Relaxed structures: amorphous Hf93Al7 oxynitride with 31% N

A learned potential made each cell by melting and quenching, and DFT then relaxed it at 0 K.

A cell of the glass, with its volume free (Al3Hf33N19O42), relaxed in r2SCAN+rVV10:
97
Lattice="10.6873 0 0 0 10.6873 0 0 0 10.6873" pbc="T T T"
O 1.506 3.216 0.143
Hf 9.857 2.844 0.189
Hf 2.057 5.411 0.238
O 5.386 9.811 0.176
O 0.381 10.244 0.168
N 7.857 3.339 0.266
Hf 7.152 0.096 0.512
O 9.078 0.861 0.46
Hf 5.635 5.673 0.613
Al 3.247 2.639 0.658
Hf 8.784 7.43 0.877
Hf 4.037 8.439 1.031
O 4.944 2.009 1.096
O 3.564 4.419 1.195
N 2.273 7.298 1.221
Al 6.473 2.953 1.35
N 8.038 9.215 1.311
O 0.449 5.322 1.572
Hf 9.929 10.167 1.939
O 8.03 5.901 2.004
N 10.446 8.188 2.005
O 5.358 7.068 2.107
O 5.797 4.367 2.231
O 3.413 10.041 2.157
O 6.955 1.534 2.33
O 2.84 2.222 2.418
N 9.971 2.749 2.396
Hf 9.449 4.701 2.807
Hf 4.802 0.887 2.866
Hf 1.095 6.91 2.899
O 5.861 9.948 3.005
N 0.683 0.253 3.303
Hf 3.846 3.968 3.321
Hf 0.916 2.229 3.514
Hf 6.675 5.982 3.64
O 2.704 5.568 3.735
N 8.708 10.608 3.837
Hf 8.327 2.045 3.887
Hf 2.325 9.907 3.896
N 7.767 4.037 3.969
O 8.169 7.445 3.97
Hf 7.274 9.193 4.094
O 4.977 2.485 4.289
N 10.55 5.552 4.28
N 2.157 7.984 4.383
O 3.836 0.287 4.622
O 5.066 5.053 4.648
O 2.384 3.181 4.781
O 5.656 7.573 4.951
N 10.197 2.192 5.111
Hf 3.758 6.832 5.098
Hf 10.21 0.026 5.308
O 7.371 5.777 5.647
Hf 9.407 6.794 5.624
O 10.101 8.684 5.576
O 7.23 1.883 5.685
Hf 1.322 4.875 5.753
O 1.499 10.341 5.78
Hf 6.51 3.883 5.853
Hf 3.884 1.682 6.1
O 7.194 9.238 6.173
O 3.073 5.552 6.491
N 0.534 6.614 6.651
Hf 1.269 8.531 6.686
O 3.239 8.006 6.865
Hf 6.683 7.27 7.02
Hf 7.201 0.296 7.14
N 9.269 0.498 7.111
Hf 9.631 2.622 7.123
O 4.969 3.126 7.102
O 5.031 0.398 7.272
O 2.376 1.754 7.278
N 0.504 3.984 7.355
O 7.858 3.638 7.485
O 5.474 5.76 7.573
N 8.572 6.659 7.639
Hf 3.723 6.628 8.325
O 5.397 8.199 8.327
O 0.468 9.248 8.4
Hf 10.383 6.141 8.501
Hf 1.617 2.857 8.712
Al 4.484 3.518 8.782
N 10.471 1.902 9.016
O 3.061 4.603 8.979
Hf 4.686 9.897 8.982
Hf 9.742 0.007 9.149
N 7.447 10.661 9.13
Hf 7.771 4.649 9.336
O 1.661 6.648 9.275
O 3.581 2.198 9.612
N 9.784 4.609 9.711
N 3.098 9.045 9.826
O 5.688 4.173 9.852
O 10.003 7.539 10.003
O 7.234 6.398 10.317
O 4.219 6.62 10.335
Hf 1.175 8.48 10.411

A cell of the glass, with its volume free (Al2Hf36N20O45), relaxed in r2SCAN+rVV10:
103
Lattice="10.8462 0 0 0 10.8462 0 0 0 10.8462" pbc="T T T"
O 4.547 4.097 0.205
N 2.669 6.774 0.213
O 10.011 10.837 0.383
Hf 8.674 1.608 0.466
O 6.048 6.668 0.563
O 4.485 1.033 0.689
Hf 10.174 6.173 0.682
O 2.062 2.512 0.802
Hf 6.481 4.621 0.901
Al 3.816 2.633 0.991
O 7.003 2.677 1.199
O 0.647 4.678 1.191
O 5.955 10.194 1.167
Hf 3.797 9.961 1.323
O 10.377 2.339 1.403
Hf 0.897 0.314 1.487
O 8.55 5.238 1.648
Hf 6.513 8.335 1.67
O 8.567 8.865 1.684
O 8.121 0.649 2.143
Hf 2.489 7.169 2.12
O 0.337 7.187 2.182
N 2.102 9.319 2.276
Hf 6.132 1.051 2.417
N 4.48 8.17 2.535
O 4.415 2.604 2.684
Hf 0.823 3.314 2.718
O 6.034 5.076 2.821
O 10.603 10.542 3.015
N 1.786 1.491 3.179
O 3.511 5.853 3.371
O 7.093 7.415 3.376
O 4.348 0.019 3.47
Hf 8.705 9.839 3.541
O 6.685 10.015 3.538
Hf 7.884 5.442 3.572
N 0.848 5.013 3.931
Al 0.101 7.14 3.938
Hf 5.202 6.885 4.116
Hf 3.079 9.3 4.165
Hf 3.515 1.757 4.271
O 6.319 1.585 4.396
O 10.719 2.693 4.431
N 9.524 6.162 4.538
Hf 0.288 0.76 4.615
O 8.387 3.798 4.575
O 9.006 0.657 4.705
O 10.041 8.602 4.699
N 1.749 7.633 4.867
Hf 2.412 5.522 5.019
O 2.939 3.418 5.398
N 4.657 8.578 5.355
Hf 5.903 10.388 5.411
N 2.149 10.674 5.382
Hf 10.228 4.425 5.455
O 6.84 6.077 5.499
Hf 7.915 2.094 5.568
O 7.691 9.142 5.784
O 4.26 6.014 5.956
O 4.452 1.052 6.148
Hf 8.729 7.296 6.071
Hf 0.865 9.013 6.281
O 10.65 10.715 6.465
O 1.204 4.873 6.774
N 7.102 0.674 6.869
O 9.643 2.614 6.862
Hf 5.765 5.111 7.04
N 7.087 3.49 7.226
N 9.455 5.429 7.175
O 10.438 7.837 7.281
Hf 4.176 7.994 7.342
Hf 3.064 0.227 7.436
Hf 2.485 3.376 7.438
O 4.455 3.661 7.775
O 7.701 7.574 7.801
N 2.356 9.171 7.792
N 5.408 9.582 7.777
Hf 7.566 9.695 7.825
N 1.556 1.638 7.889
Hf 10.378 1.135 8.039
Hf 5.942 1.954 7.996
Hf 0.291 6.175 8.246
O 2.425 6.734 8.425
Hf 8.759 4.022 8.512
N 5.156 6.407 8.526
O 9.359 10.264 8.735
O 4.29 1.024 8.848
O 2.161 4.173 9.303
N 9.754 2.412 9.596
Hf 6.905 7.057 9.576
O 6.929 1.257 9.655
N 10.369 5.055 9.729
O 7.328 4.864 9.774
Hf 3.603 5.577 9.787
Hf 2.152 8.54 9.865
N 7.199 9.13 9.95
Hf 5.483 10.465 9.907
O 0.151 7.883 10.137
Hf 0.58 3.405 10.447
N 4.088 9.056 10.374
O 8.679 7.095 10.541
Hf 9.242 9.099 10.515
O 1.859 10.393 10.755

A cell of the glass, with its volume free (Al3Hf33N19O42), relaxed in r2SCAN+rVV10:
97
Lattice="10.563 0 0 0 10.563 0 0 0 10.563" pbc="T T T"
O 7.473 2.695 0.077
Hf 8.592 7.069 0.061
Hf 5.96 1.106 0.226
N 7.607 10.391 0.252
Hf 6.855 4.541 0.409
Hf 3.418 3.528 0.591
O 10.453 3.854 0.628
O 4.359 7.376 0.571
N 1.695 8.107 0.704
O 9.732 8.56 0.893
O 1.96 0.139 0.967
N 4.672 10.187 1.055
Hf 0.436 1.953 1.228
N 8.512 5.479 1.26
O 7.119 7.839 1.549
O 5.044 2.431 1.678
Hf 2.612 6.427 1.678
N 2.216 2.574 2.063
Hf 8.269 9.63 2.067
N 9.928 0.299 2.216
Al 9.873 4.601 2.157
O 6.164 5.011 2.182
Hf 5.311 8.555 2.307
Hf 0.901 9.44 2.273
Hf 3.45 0.898 2.415
N 3.639 4.766 2.367
O 0.92 5.453 2.606
O 9.934 2.904 2.802
O 3.631 7.702 2.973
Hf 7.471 6.278 3.133
Hf 5.243 3.819 3.601
Hf 2.096 4.009 3.625
O 8.966 7.963 3.575
O 4.67 10.032 3.621
N 7.354 10.499 3.621
N 2.068 0.014 3.674
O 9.179 5.325 3.704
O 1.201 8.004 3.766
Hf 8.91 1.541 3.963
N 7.058 2.552 4.057
N 6.317 7.86 4.109
O 4.076 1.992 4.186
Hf 3.032 8.934 4.507
Hf 10.389 6.683 4.588
N 6.459 5.204 4.783
Hf 5.818 0.864 4.854
N 1.299 2.741 5.041
O 3.736 4.492 4.973
Hf 7.961 9.014 5.124
O 1.284 5.441 5.243
O 9.519 10.503 5.27
Hf 2.491 1.29 5.661
O 9.151 2.571 5.784
Hf 7.494 3.757 5.84
Hf 5.744 6.851 5.771
N 3.663 7.481 5.978
O 4.14 10.392 6.015
O 5.825 2.529 6.221
O 9.954 8.088 6.179
O 1.816 9.605 6.191
N 9.284 5.356 6.288
O 6.821 10.342 6.256
Hf 0.151 3.797 6.413
Hf 3.002 5.544 6.453
N 7.267 7.772 6.748
Hf 0.042 10.161 6.937
O 3.457 2.279 7.308
O 1.13 1.256 7.384
Hf 3.523 9.031 7.441
O 4.766 5.508 7.52
Hf 9.008 6.912 7.496
O 1.674 4.622 7.682
O 7.244 3.666 7.985
O 8.894 0.241 8.084
Hf 5.282 2.83 8.136
Hf 6.87 9.682 8.192
O 9.945 3.414 8.328
N 6.368 1.147 8.699
Al 2.527 1.601 8.7
N 5.142 8.613 8.676
O 0.352 9.109 8.734
O 2.686 7.562 8.772
Hf 8.398 2.155 8.866
O 2.858 10.405 8.862
O 8.325 8.456 9.05
N 10.224 6.412 9.342
Hf 4.915 6.601 9.304
Hf 0.673 4.51 9.49
Al 1.045 7.65 9.558
O 6.902 6.234 9.714
O 4.175 2.024 9.802
O 1.787 2.693 9.91
O 5.022 4.486 9.989
Hf 9.502 10.045 9.979
O 9.96 1.4 10.087
O 2.37 5.275 10.519
Hf 3.273 9.245 10.472

A cell of the glass, with its volume free (Al2Hf36N20O45), relaxed in r2SCAN+rVV10:
103
Lattice="10.777 0 0 0 10.777 0 0 0 10.777" pbc="T T T"
O 10.125 4.386 0.034
Hf 9.181 6.412 0.002
N 5.365 3.101 0.078
Hf 3.946 7.454 0.117
O 8.651 2.369 0.195
Hf 1.557 10.184 0.318
Hf 1.2 5.255 0.525
O 7.437 7.592 0.531
O 10.441 9.083 0.513
Hf 4.187 4.535 0.846
O 2.424 3.464 0.943
Hf 9.268 0.418 1.098
N 3.054 0.781 1.306
O 7.983 5.162 1.279
N 6.872 0.432 1.43
Al 6.559 6.192 1.515
O 2.838 6.217 1.553
O 10.549 6.602 1.57
N 4.647 8.483 1.713
Hf 9.182 3.635 1.845
Hf 6.734 9.156 1.982
N 0.335 0.652 2.107
O 1.98 9.062 2.084
O 0.378 4.139 2.349
O 8.798 9.548 2.331
Hf 1.766 2.155 2.442
O 5.251 5.263 2.429
Hf 0.002 8.515 2.567
Hf 3.804 10.162 2.726
N 8.878 1.817 2.874
O 6.867 7.278 2.942
Hf 3.13 7.226 3.3
Hf 7.006 1.084 3.391
O 6.361 2.991 3.532
O 3.306 3.152 3.485
O 8.789 4.66 3.738
N 5.783 10.182 3.686
Hf 10.704 5.687 3.809
N 1.257 7.123 3.751
O 2.651 0.523 4.044
Hf 10.303 0.831 4.14
O 9.42 7.391 4.055
Hf 4.853 4.219 4.161
O 3.46 8.882 4.38
O 0.22 9.59 4.362
N 0.808 2.432 4.454
O 3.926 5.999 4.74
Hf 7.44 6.742 4.731
Hf 7.813 3.532 5.119
N 8.258 10.336 5.092
O 6.476 5.073 5.223
Hf 2.738 2.102 5.328
Al 6.385 9.717 5.418
O 9.225 2.032 5.555
O 6.011 7.949 5.568
O 0.105 5.161 5.672
O 6.763 1.897 5.752
O 4.421 3.132 5.828
Hf 9.688 8.832 5.759
Hf 2.385 9.902 5.764
Hf 10.685 3.273 6.291
O 0.76 0.224 6.352
O 8.488 7.223 6.371
Hf 4.346 6.895 6.556
N 3.532 0.596 6.668
O 8.744 4.317 6.759
Hf 8.157 0.719 6.942
O 1.748 2.765 6.963
O 0.165 7.572 6.983
N 6.183 10.53 7.105
Hf 5.307 1.791 7.232
N 3.208 8.561 7.204
O 2.606 5.999 7.295
O 9.21 9.881 7.446
Hf 9.652 6.113 7.64
N 5.65 6.082 7.893
O 9.921 1.878 7.956
O 0.061 4.377 8.183
O 4.284 3.408 8.336
Hf 2.401 4.268 8.346
Hf 4.321 10.045 8.344
Hf 1.081 0.874 8.366
Hf 1.661 7.622 8.395
N 7.169 2.611 8.508
O 0.725 9.462 8.617
N 8.721 7.576 9.041
Hf 5.959 4.341 9.102
Hf 9.132 3.32 9.156
Hf 6.634 7.268 9.24
N 5.109 0.919 9.255
O 8.09 5.161 9.287
N 2.682 0.088 9.444
O 1.823 2.567 9.411
Hf 9.615 9.393 9.357
O 5.147 8.57 9.547
O 0.238 6.499 9.624
N 2.836 5.392 10
O 8.206 10.678 9.97
O 0.013 0.545 10.167
O 2.324 8.329 10.223
Hf 3.5 1.789 10.314
Hf 6.685 1.441 10.364
N 5.539 5.966 10.651

A cell of the glass, with its volume free (Al3Hf33N19O42), relaxed in r2SCAN+rVV10:
97
Lattice="10.6692 0 0 0 10.6692 0 0 0 10.6692" pbc="T T T"
O 4.243 2.861 0.128
N 2.459 0.101 0.365
Hf 4.108 9.503 0.381
Hf 8.911 1.781 0.492
O 0.098 5.948 0.718
N 1.331 2.541 0.816
O 3.413 5.589 0.907
Hf 6.145 6.822 0.945
Hf 1.643 4.544 0.983
Hf 8.392 9.075 0.954
O 9.107 3.704 1.145
N 8.298 6.888 1.063
O 10.417 8.613 1.254
O 6.333 8.862 1.287
O 7.095 2.142 1.389
O 6.313 4.873 1.449
N 4.882 0.474 1.514
O 10.297 0.714 1.534
Hf 3.198 1.784 1.59
Hf 1.23 9.87 1.826
O 2.932 8.73 2.053
O 2.942 3.625 2.553
O 4.973 6.911 2.627
O 8.073 10.369 2.551
Hf 7.5 3.635 2.701
Hf 4.536 4.846 2.721
Hf 9.922 6.293 2.659
N 0.363 4.417 2.776
Hf 0.283 2.399 2.893
Hf 6.046 10.056 3.023
O 2.17 0.942 3.081
O 1.353 6.739 3.387
N 5.743 3.476 3.722
O 8.508 5.143 3.726
O 0.834 9.842 3.742
N 9.009 2.456 3.814
Hf 3.255 7.572 3.824
O 9.425 7.716 3.897
Al 8.395 0.712 4.042
O 4.272 9.63 4.234
O 6.611 0.892 4.304
Hf 1.567 4.84 4.383
N 3.491 5.539 4.376
O 6.708 8.772 4.382
O 1.204 2.768 4.638
Hf 2.531 10.538 4.841
Hf 10.368 8.873 5.091
O 9.227 10.418 5.186
Hf 5.72 2.394 5.398
O 1.977 8.538 5.388
Hf 9.081 4.188 5.457
O 0.034 5.397 5.66
O 4.485 7.384 5.684
O 3.82 1.524 5.765
Hf 5.635 8.963 5.961
O 1.238 0.371 6.255
O 5.399 4.191 6.365
Hf 3.937 5.607 6.415
O 7.587 2.826 6.453
O 2.369 4.219 6.454
Hf 1.555 2.315 6.58
O 8.001 5.348 6.805
O 6.031 0.183 6.931
N 10.454 3.227 7.139
O 3.551 9.674 7.101
N 10.316 8.262 7.159
N 6.825 8.246 7.48
N 2.45 6.609 7.556
Hf 1.847 8.593 7.561
O 8.619 0.22 7.78
Hf 4.263 0.74 7.834
Hf 0.882 5.163 7.811
Hf 8.484 7.094 7.81
Hf 8.898 2.21 7.944
Hf 6.539 4.303 8.101
Al 9.861 9.727 8.222
N 2.633 1.997 8.419
O 5.311 2.503 8.545
O 4.568 5.003 8.614
Hf 7.012 9.905 8.605
O 0.782 10.171 8.768
N 9.947 5.936 8.933
Al 3.625 3.46 9.173
O 7.152 5.935 9.307
N 7.877 3.267 9.392
O 10.033 1.603 9.529
N 2.009 4.596 9.486
N 8.862 8.715 9.498
N 5.15 10.511 9.493
Hf 3.236 6.407 9.634
N 1.932 7.995 9.749
Hf 1.326 1.251 9.813
Hf 0.014 7.567 10.14
O 4.796 7.606 10.288
Hf 8.706 5.142 10.403
O 7.667 0.244 10.461
Hf 5.829 1.547 10.607

A cell of the glass, with its volume free (Al3Hf33N19O42), relaxed in r2SCAN+rVV10:
97
Lattice="10.5965 0 0 0 10.5965 0 0 0 10.5965" pbc="T T T"
O 7.42 5.406 0.147
N 9.022 7.668 0.294
N 8.105 10.473 0.318
O 2.164 4.511 0.378
N 4.695 6.234 0.463
O 0.78 9.741 0.455
O 5.784 1.048 0.629
O 3.807 9.361 0.581
O 6.394 8.309 0.753
Hf 5.874 4.348 1.104
Hf 0.701 3.238 1.235
O 0.637 6.474 1.157
O 9.641 1.936 1.279
Hf 9.149 5.962 1.453
Hf 7.592 1.563 1.562
O 2.147 1.724 1.848
Hf 8.142 8.932 1.776
Hf 2.487 10.345 1.758
Hf 2.687 5.878 1.908
Hf 5.493 7.122 2.218
N 6.205 2.842 2.557
O 10.056 4.433 2.585
N 4.365 4.78 2.676
N 7.084 5.766 2.696
O 1.941 4.002 2.799
O 8.123 0.161 2.993
O 4.042 0.454 3.052
Hf 3.709 2.6 3.086
N 9.305 7.545 3.059
N 3.88 7.888 3.159
N 1.314 9.759 3.313
N 6.683 8.46 3.432
N 1.654 6.478 3.648
Al 0.733 4.889 3.728
Hf 6.023 4.313 4.013
Hf 4.978 9.503 4.044
Hf 0.417 8.078 4.147
Hf 7.836 6.893 4.377
O 9.938 1.749 4.553
O 2.346 2.26 4.583
Hf 1.07 0.672 4.66
Hf 8.45 0.195 4.996
Hf 3.36 6.942 5.025
N 4.794 2.903 5.052
O 6.334 0.05 5.215
O 0.264 4.492 5.335
N 7.659 4.694 5.311
O 5.132 5.81 5.25
O 10.262 9.786 5.417
Hf 9.157 3.383 5.721
O 4.528 8.52 5.736
O 9.557 7.012 5.778
O 2.649 5.277 6.021
N 1.623 7.723 6.012
Hf 3 3.349 6.177
O 2.005 10.483 6.226
N 8.058 1.722 6.326
O 6.922 7.407 6.294
Hf 5.891 1.779 6.432
O 8.074 9.622 6.72
O 4.518 0.252 6.761
Hf 0.736 6.026 6.783
Hf 6.36 5.386 6.897
Hf 5.968 9.299 7.071
Hf 0.773 9.187 7.201
N 1.587 2.267 7.255
O 9.662 4.177 7.552
Hf 8.615 7.692 7.63
O 4.227 2.603 7.686
Al 8.383 0.668 7.902
Hf 2.958 0.778 7.87
O 6.609 3.484 7.917
N 0.012 7.438 8.243
O 1.71 4.914 8.333
O 4.962 5.912 8.327
N 7.732 5.974 8.33
N 6.553 0.57 8.365
O 9.881 10.25 8.42
Hf 0.557 3.227 8.639
O 2.138 9.604 8.659
O 4.838 8.634 8.809
O 7.161 8.563 8.806
O 9.199 2.036 8.93
Hf 8.271 4.109 9.229
Hf 5.491 2.198 9.413
O 4.13 0.686 9.489
Hf 3.38 5.352 9.558
Al 3.296 8.699 9.65
Hf 6.318 6.887 9.685
O 2.451 7.18 9.919
O 1.005 1.979 10.137
Hf 5.971 10.007 10.132
Hf 10.004 0.568 10.331
O 4.543 3.739 10.263
Hf 0.35 7.821 10.323
O 9.957 4.322 10.404
O 7.15 2.966 10.545
